Relaxed crystal structures

ScCoPO (P4/nmm), relaxed in r2SCAN:
{"group": "P4/nmm", "origin": 2, "cell": {"a": 3.682, "c": 7.568}, "sites": [["Sc", "2c", 0.25, 0.25, 0.3687], ["Co", "2a", 0.75, 0.25, 0], ["P", "2c", 0.25, 0.25, 0.8474], ["O", "2b", 0.75, 0.25, 0.5]]}

LaCoSbO (P4/nmm), relaxed in r2SCAN:
{"group": "P4/nmm", "origin": 2, "cell": {"a": 4.184, "c": 8.923}, "sites": [["La", "2c", 0.25, 0.25, 0.3684], ["Co", "2a", 0.75, 0.25, 0], ["Sb", "2c", 0.25, 0.25, 0.8469], ["O", "2b", 0.75, 0.25, 0.5]]}

SmCoAsO (P4/nmm), relaxed in r2SCAN:
{"group": "P4/nmm", "origin": 2, "cell": {"a": 3.961, "c": 8.166}, "sites": [["Sm", "2c", 0.25, 0.25, 0.358], ["Co", "2a", 0.75, 0.25, 0], ["As", "2c", 0.25, 0.25, 0.8557], ["O", "2b", 0.75, 0.25, 0.5]]}

ScCoAsO (P4/nmm), relaxed in r2SCAN:
{"group": "P4/nmm", "origin": 2, "cell": {"a": 3.748, "c": 7.799}, "sites": [["Sc", "2c", 0.25, 0.25, 0.376], ["Co", "2a", 0.75, 0.25, 0], ["As", "2c", 0.25, 0.25, 0.8347], ["O", "2b", 0.75, 0.25, 0.5]]}

YCoAsO (P4/nmm), relaxed in r2SCAN:
{"group": "P4/nmm", "origin": 2, "cell": {"a": 3.904, "c": 8.034}, "sites": [["Y", "2c", 0.25, 0.25, 0.3634], ["Co", "2a", 0.75, 0.25, 0], ["As", "2c", 0.25, 0.25, 0.8496], ["O", "2b", 0.75, 0.25, 0.5]]}

YCoPO (P4/nmm), relaxed in r2SCAN:
{"group": "P4/nmm", "origin": 2, "cell": {"a": 3.825, "c": 7.895}, "sites": [["Y", "2c", 0.25, 0.25, 0.3572], ["Co", "2a", 0.75, 0.25, 0], ["P", "2c", 0.25, 0.25, 0.8625], ["O", "2b", 0.75, 0.25, 0.5]]}
